Relaxed crystal structures

ThCu6 (Pnma), relaxed in r2SCAN:
{"group": "Pnma", "cell": {"a": 8.041, "b": 5.05, "c": 10.047}, "sites": [["Th", "4c", 0.2389, 0.25, 0.0645], ["Cu", "4c", 0.0989, 0.25, 0.515], ["Cu", "4c", 0.1824, 0.25, 0.7554], ["Cu", "4c", 0.3531, 0.25, 0.3581], ["Cu", "4c", 0.4375, 0.25, 0.599], ["Cu", "8d", 0.064, 0.0047, 0.3092]]}
